Relaxed structures from a DFT study of a single Cu adatom on W(110) with Sn in a quarter of its top layer

They can include metastable forms and reference structures, such as a clean host or a free molecule. Learned potentials proposed many of the starting structures, and made any amorphous part.

A clean slab (Sn4W60), relaxed in r2SCAN+rVV10 with the first 32 atoms held:
64
Lattice="10.9521 0 0 -3.6507 10.3257 0 0 0 22.2" pbc="T T F"
W 0 0 2
W 2.738 0 2
W 5.476 0 2
W 8.214 0 2
W -0.913 2.581 2
W 1.825 2.581 2
W 4.563 2.581 2
W 7.301 2.581 2
W -1.825 5.163 2
W 0.913 5.163 2
W 3.651 5.163 2
W 6.389 5.163 2
W -2.738 7.744 2
W 0 7.744 2
W 2.738 7.744 2
W 5.476 7.744 2
W 0.913 1.291 4.236
W 3.651 1.291 4.236
W 6.389 1.291 4.236
W 9.127 1.291 4.236
W 0 3.872 4.236
W 2.738 3.872 4.236
W 5.476 3.872 4.236
W 8.214 3.872 4.236
W -0.913 6.454 4.236
W 1.825 6.454 4.236
W 4.563 6.454 4.236
W 7.301 6.454 4.236
W -1.825 9.035 4.236
W 0.913 9.035 4.236
W 3.651 9.035 4.236
W 6.389 9.035 4.236
W 2.701 0.026 6.475
W 8.177 0.026 6.475
W -0.875 2.555 6.475
W 1.831 2.589 6.473
W 4.601 2.555 6.475
W 7.307 2.589 6.473
W 0.875 5.189 6.475
W 3.645 5.155 6.473
W 6.351 5.189 6.475
W 9.121 5.155 6.473
W -2.701 7.718 6.475
W 2.775 7.718 6.475
W 0.006 7.752 6.473
W 5.482 7.752 6.473
W 1.82 10.318 6.473
W 7.296 10.318 6.473
W 3.651 1.291 8.61
W 9.127 1.291 8.61
W 0 3.872 8.61
W 2.738 3.872 8.601
W 5.476 3.872 8.61
W 8.214 3.872 8.601
W 1.825 6.454 8.61
W 7.301 6.454 8.61
W -1.825 9.035 8.61
W 0.913 9.035 8.601
W 3.651 9.035 8.61
W 6.389 9.035 8.601
Sn 0.913 1.291 9.247
Sn 6.389 1.291 9.247
Sn -0.913 6.454 9.247
Sn 4.563 6.454 9.247

A clean slab (Sn4W60), relaxed in PBEsol with the first 32 atoms held:
64
Lattice="10.9275 0 0 -3.6425 10.3025 0 0 0 22.1501" pbc="T T F"
W 0 0 1.995
W 2.732 0 1.995
W 5.464 0 1.995
W 8.196 0 1.995
W -0.911 2.576 1.995
W 1.821 2.576 1.995
W 4.553 2.576 1.995
W 7.285 2.576 1.995
W -1.821 5.151 1.995
W 0.911 5.151 1.995
W 3.642 5.151 1.995
W 6.374 5.151 1.995
W -2.732 7.727 1.995
W 0 7.727 1.995
W 2.732 7.727 1.995
W 5.464 7.727 1.995
W 0.911 1.288 4.226
W 3.643 1.288 4.226
W 6.374 1.288 4.226
W 9.106 1.288 4.226
W 0 3.863 4.226
W 2.732 3.863 4.226
W 5.464 3.863 4.226
W 8.196 3.863 4.226
W -0.911 6.439 4.226
W 1.821 6.439 4.226
W 4.553 6.439 4.226
W 7.285 6.439 4.226
W -1.821 9.015 4.226
W 0.911 9.015 4.226
W 3.643 9.015 4.226
W 6.374 9.015 4.226
W 2.696 0.025 6.455
W 8.16 0.025 6.455
W -0.875 2.55 6.455
W 1.825 2.582 6.459
W 4.589 2.55 6.455
W 7.289 2.582 6.459
W 3.638 5.145 6.459
W 9.102 5.145 6.459
W 0.875 5.177 6.455
W 6.339 5.177 6.455
W -2.696 7.702 6.455
W 0.004 7.733 6.459
W 2.768 7.702 6.455
W 5.468 7.733 6.459
W 1.817 10.297 6.459
W 7.281 10.297 6.459
W 3.643 1.288 8.582
W 9.106 1.288 8.582
W 0 3.863 8.582
W 2.732 3.863 8.579
W 5.464 3.863 8.582
W 8.196 3.863 8.579
W 1.821 6.439 8.582
W 7.285 6.439 8.582
W -1.821 9.015 8.582
W 0.911 9.015 8.579
W 3.643 9.015 8.582
W 6.374 9.015 8.579
Sn 0.911 1.288 9.247
Sn 6.374 1.288 9.247
Sn -0.911 6.439 9.247
Sn 4.553 6.439 9.247

A clean slab (Sn4W60), relaxed in RPBE with the first 32 atoms held:
64
Lattice="11.0765 0 0 -3.6922 10.443 0 0 0 22.4522" pbc="T T F"
W 0 0 2.023
W 2.769 0 2.023
W 5.538 0 2.023
W 8.307 0 2.023
W -0.923 2.611 2.023
W 1.846 2.611 2.023
W 4.615 2.611 2.023
W 7.384 2.611 2.023
W -1.846 5.222 2.023
W 0.923 5.222 2.023
W 3.692 5.222 2.023
W 6.461 5.222 2.023
W -2.769 7.832 2.023
W 0 7.832 2.023
W 2.769 7.832 2.023
W 5.538 7.832 2.023
W 0.923 1.305 4.284
W 3.692 1.305 4.284
W 6.461 1.305 4.284
W 9.23 1.305 4.284
W 0 3.916 4.284
W 2.769 3.916 4.284
W 5.538 3.916 4.284
W 8.307 3.916 4.284
W -0.923 6.527 4.284
W 1.846 6.527 4.284
W 4.615 6.527 4.284
W 7.384 6.527 4.284
W -1.846 9.138 4.284
W 0.923 9.138 4.284
W 3.692 9.138 4.284
W 6.461 9.138 4.284
W 2.73 0.027 6.546
W 8.269 0.027 6.546
W -0.884 2.583 6.546
W 1.851 2.618 6.549
W 4.654 2.583 6.546
W 7.39 2.618 6.549
W 0.884 5.249 6.546
W 3.687 5.214 6.549
W 6.423 5.249 6.546
W 9.225 5.214 6.549
W -2.73 7.805 6.546
W 0.005 7.84 6.549
W 2.808 7.805 6.546
W 5.543 7.84 6.549
W 1.841 10.436 6.549
W 7.379 10.436 6.549
W 3.692 1.305 8.697
W 9.23 1.305 8.697
W 0 3.916 8.697
W 2.769 3.916 8.692
W 5.538 3.916 8.697
W 8.307 3.916 8.692
W 1.846 6.527 8.697
W 7.384 6.527 8.697
W -1.846 9.138 8.697
W 0.923 9.138 8.692
W 3.692 9.138 8.697
W 6.461 9.138 8.692
Sn 0.923 1.305 9.421
Sn 6.461 1.305 9.421
Sn -0.923 6.527 9.421
Sn 4.615 6.527 9.421
